Relaxed point defects in Nb5B6 (Cmmm)

Each is one defect in a periodic cell, named by the atoms that it adds and removes. Nearby atoms may have rearranged, and its site needn't be the most stable one. Unless it was free, the lattice is the bulk crystal's, which may come from another functional.

Ru in place of one Nb atom (B54Nb44Ru), relaxed in r2SCAN:
99
Lattice="9.4618 0 0 0 0 -9.9161 -4.7309 11.4011 0" pbc="T T T"
Nb 1.566 2.609 -9.912
Nb 4.731 2.603 -9.911
Nb 7.896 2.609 -9.912
B -1.57 5.19 -9.901
B 1.57 5.19 -9.901
B 4.731 5.181 -9.903
B 0 6.22 -9.902
B 3.154 6.212 -9.915
B 6.308 6.212 -9.915
Nb 4.731 11.39 -9.909
B 1.569 0.901 -8.263
B 4.731 0.906 -8.263
B 7.893 0.901 -8.263
B 0 1.832 -8.263
B 3.15 1.866 -8.263
B 6.312 1.866 -8.263
Nb 3.121 4.425 -8.263
Nb 6.341 4.425 -8.263
Ru 0 4.508 -8.263
Nb -1.57 6.97 -8.263
Nb 1.57 6.97 -8.263
Nb 4.731 6.961 -8.263
B -1.579 9.538 -8.263
B 1.579 9.538 -8.263
B 4.731 9.531 -8.263
B -3.155 10.494 -8.263
B 0 10.504 -8.263
B 3.155 10.494 -8.263
Nb 3.148 0.008 -6.61
Nb 6.313 0.008 -6.61
Nb 1.566 2.609 -6.615
Nb 4.731 2.603 -6.616
Nb 7.896 2.609 -6.615
B -1.57 5.19 -6.626
B 1.57 5.19 -6.626
B 4.731 5.181 -6.624
B 0 6.22 -6.625
B 3.154 6.212 -6.612
B 6.308 6.212 -6.612
Nb -3.15 8.791 -6.611
Nb 0 8.808 -6.612
Nb 3.15 8.791 -6.611
Nb 4.731 11.39 -6.618
B 1.578 0.908 -4.967
B 4.731 0.906 -4.961
B 7.884 0.908 -4.967
B 0 1.861 -4.959
B 3.153 1.862 -4.957
B 6.309 1.862 -4.957
Nb 0 4.417 -4.969
Nb 3.148 4.432 -4.964
Nb 6.313 4.432 -4.964
Nb -1.567 6.962 -4.965
Nb 1.567 6.962 -4.965
Nb 4.731 6.97 -4.958
B -1.577 9.539 -4.958
B 1.577 9.539 -4.958
B 4.731 9.54 -4.962
B -3.151 10.496 -4.959
B 0 10.499 -4.956
B 3.151 10.496 -4.959
Nb 0 0.008 -3.305
Nb 3.156 -0.001 -3.305
Nb 6.306 -0.001 -3.305
Nb 1.575 2.605 -3.305
Nb 4.731 2.607 -3.305
Nb 7.887 2.605 -3.305
B -1.573 5.182 -3.305
B 1.573 5.182 -3.305
B 4.731 5.185 -3.305
B 0 6.203 -3.305
B 3.154 6.212 -3.305
B 6.308 6.212 -3.305
Nb -3.157 8.799 -3.305
Nb 0 8.794 -3.305
Nb 3.157 8.799 -3.305
B 4.731 0.906 -1.65
B 0 1.861 -1.652
B 3.153 1.862 -1.654
B 6.309 1.862 -1.654
Nb 4.731 6.97 -1.653
B -1.577 9.539 -1.653
B 1.577 9.539 -1.653
B -3.151 10.496 -1.652
B 0 10.499 -1.655
B 3.151 10.496 -1.652
B 1.578 0.908 -1.643
B 7.884 0.908 -1.643
Nb 0 4.417 -1.642
Nb 3.148 4.432 -1.646
Nb 6.313 4.432 -1.646
Nb -1.567 6.962 -1.646
Nb 1.567 6.962 -1.646
B 4.731 9.54 -1.649
Nb 3.148 0.008 -0.001
Nb 6.313 0.008 -0.001
Nb -3.15 8.791 0
Nb 0 8.808 0.001
Nb 3.15 8.791 0

Ru in place of one B atom (B53Nb45Ru), relaxed in r2SCAN:
99
Lattice="9.4618 0 0 0 0 -9.9161 -4.7309 11.4011 0" pbc="T T T"
B 1.715 0.844 -8.263
B 7.747 0.844 -8.263
B 4.731 0.907 -8.263
B 3.187 1.851 -8.263
B 6.275 1.851 -8.263
Ru 0 1.963 -8.263
Nb 3.158 4.439 -8.263
Nb 6.304 4.439 -8.263
Nb 0 4.535 -8.263
Nb -1.581 6.982 -8.263
Nb 1.581 6.982 -8.263
Nb 4.731 6.978 -8.263
B -1.572 9.521 -8.263
B 1.572 9.521 -8.263
B 4.731 9.558 -8.263
B -3.126 10.483 -8.263
B 0 10.492 -8.263
B 3.126 10.483 -8.263
Nb 4.731 2.596 -6.601
B -1.58 5.197 -6.607
B 1.58 5.197 -6.607
B 4.731 5.193 -6.606
B 0 6.248 -6.592
B 3.155 6.219 -6.606
B 6.307 6.219 -6.606
Nb -3.154 8.792 -6.604
Nb 0 8.795 -6.604
Nb 3.154 8.792 -6.604
Nb -1.562 11.395 -6.6
Nb 1.562 11.395 -6.6
Nb 1.648 2.66 -6.517
Nb 7.814 2.66 -6.517
Nb 4.731 11.351 -6.539
B 1.579 0.898 -4.955
B 7.883 0.898 -4.955
Nb 0 4.44 -4.954
Nb -1.581 6.974 -4.951
Nb 1.581 6.974 -4.951
Nb 4.731 6.97 -4.952
B -1.578 9.53 -4.954
B 1.578 9.53 -4.954
B 4.731 0.891 -4.946
B 3.171 1.839 -4.93
B 6.291 1.839 -4.93
B 0 1.86 -4.948
Nb 3.16 4.436 -4.948
Nb 6.302 4.436 -4.948
B 4.731 9.523 -4.946
B -3.153 10.488 -4.949
B 0 10.482 -4.949
B 3.153 10.488 -4.949
Nb 0 0 -3.305
Nb 1.58 2.598 -3.305
Nb 4.731 2.597 -3.305
Nb 7.882 2.598 -3.305
B -1.58 5.191 -3.305
B 1.58 5.191 -3.305
B 4.731 5.188 -3.305
B 0 6.223 -3.305
B 3.154 6.22 -3.305
B 6.308 6.22 -3.305
Nb -3.15 8.789 -3.305
Nb 0 8.793 -3.305
Nb 3.15 8.789 -3.305
Nb -1.569 11.388 -3.305
Nb 1.569 11.388 -3.305
B 1.579 0.898 -1.656
B 4.731 0.891 -1.665
B 7.883 0.898 -1.656
B 3.171 1.839 -1.681
B 6.291 1.839 -1.681
B 0 1.86 -1.663
Nb 0 4.44 -1.657
Nb 3.16 4.436 -1.663
Nb 6.302 4.436 -1.663
Nb -1.581 6.974 -1.66
Nb 1.581 6.974 -1.66
Nb 4.731 6.97 -1.659
B -1.578 9.53 -1.657
B 1.578 9.53 -1.657
B 4.731 9.523 -1.665
B -3.153 10.488 -1.662
B 0 10.482 -1.662
B 3.153 10.488 -1.662
Nb 1.648 2.66 -0.094
Nb 7.814 2.66 -0.094
Nb 4.731 11.351 -0.071
Nb 4.731 2.596 -0.01
B -1.58 5.197 -0.004
B 1.58 5.197 -0.004
B 4.731 5.193 -0.004
B 0 6.248 -0.018
B 3.155 6.219 -0.005
B 6.307 6.219 -0.005
Nb -3.154 8.792 -0.006
Nb 0 8.795 -0.007
Nb 3.154 8.792 -0.006
Nb -1.562 11.395 -0.011
Nb 1.562 11.395 -0.011
